Relaxed surfaces of AgBrFH (Cmc21)

Miller indices refer to the conventional cell with roughly a = 4.2 Å, b = 15.6 Å, c = 4.2 Å. A slab's termination, or an adsorbate's site, needn't be the most stable one. Unless it was free, the lattice is the bulk crystal's, which may come from another functional.

A (010) slab (4 Ag, 4 Br, 4 F and 4 H atoms), relaxed in r2SCAN+rVV10 with the first 7 atoms held:
16
Lattice="4.2807 0 0 0 4.4706 0 0 0 27.4774" pbc="T T F"
F 3.183 0 11.83
H 4.022 0 12.31
H 1.882 0 12.602
F 1.043 0 13.082
Br 3.207 2.235 14.396
Ag 3.208 0 15.999
Ag 1.068 2.235 16.109
Br 3.201 0 7.168
Ag 3.209 2.235 8.782
Ag 1.061 0 8.905
Br 1.068 2.235 10.504
Br 1.067 0 17.716
F 3.187 2.235 19.22
H 4.038 2.235 19.685
H 1.877 2.235 19.958
F 1.036 2.235 20.431

A (130) slab (8 Ag, 8 Br, 8 F and 8 H atoms), relaxed in r2SCAN+rVV10:
32
Lattice="4.2807 0 0 0 9.8359 0 0 0 25.9217" pbc="T T F"
F 3.178 3.276 7.429
Br 3.207 9.727 7.515
H 4.02 2.96 7.773
H 1.889 2.754 7.977
Ag 3.203 7.103 7.973
F 1.051 2.387 8.296
Br 1.063 5.744 8.41
Ag 1.064 8.657 8.956
Ag 3.204 0.407 10.228
Br 3.211 3.064 10.93
F 3.188 6.531 10.984
H 4.031 6.162 11.282
H 1.871 5.94 11.471
Br 1.065 9.131 11.598
F 1.041 5.595 11.821
Ag 1.072 1.975 12.262
Ag 3.212 3.428 13.659
F 3.181 9.644 14.1
Br 3.206 6.108 14.323
H 4.011 9.3 14.451
H 1.891 9.078 14.64
F 1.048 8.709 14.937
Br 1.07 2.339 14.992
Ag 1.064 4.996 15.694
Ag 3.204 6.582 16.966
Br 3.203 9.495 17.511
F 3.192 3.017 17.625
H 4.029 2.65 17.945
Ag 1.062 8.137 17.949
H 1.88 2.444 18.149
Br 1.067 5.512 18.407
F 1.038 2.128 18.493

A (150) slab (10 Ag, 10 Br, 10 F and 10 H atoms), relaxed in r2SCAN+rVV10 with the first 14 atoms held:
40
Lattice="4.2807 0 0 0 13.2925 0 0 0 26.6056" pbc="T T F"
F 3.183 0.066 12.04
Ag 1.068 5.404 12.007
Br 1.067 2.657 12.145
H 4.022 13.099 12.444
H 1.882 12.941 12.689
Br 3.207 10.09 12.987
Ag 3.208 7.343 13.125
F 1.043 12.681 13.092
Ag 1.068 9.163 14.427
F 3.183 3.825 14.46
Br 1.067 6.416 14.566
H 4.022 3.565 14.864
H 1.882 3.407 15.109
F 1.043 3.148 15.512
F 3.186 6.461 7.284
H 4.027 6.069 7.549
H 1.877 5.831 7.709
F 1.044 5.399 7.937
Br 3.208 2.626 8.085
F 1.044 8.302 8.452
H 1.893 8.745 8.604
H 4.019 9.001 8.693
F 3.173 9.441 8.843
Ag 3.206 0.059 8.961
Ag 1.067 1.755 9.616
Br 1.066 12.072 9.609
Br 3.206 6.366 10.574
Ag 3.208 3.621 10.662
Br 3.207 0.535 15.319
Ag 3.211 11.057 15.537
Ag 1.067 12.906 16.775
F 3.19 7.562 16.996
Br 1.071 10.186 17.011
H 4.031 7.293 17.394
H 1.881 7.147 17.637
Ag 3.203 1.334 17.891
Br 3.203 4.261 17.988
F 1.038 6.921 18.047
Ag 1.063 2.986 18.648
Br 1.062 0.415 19.433
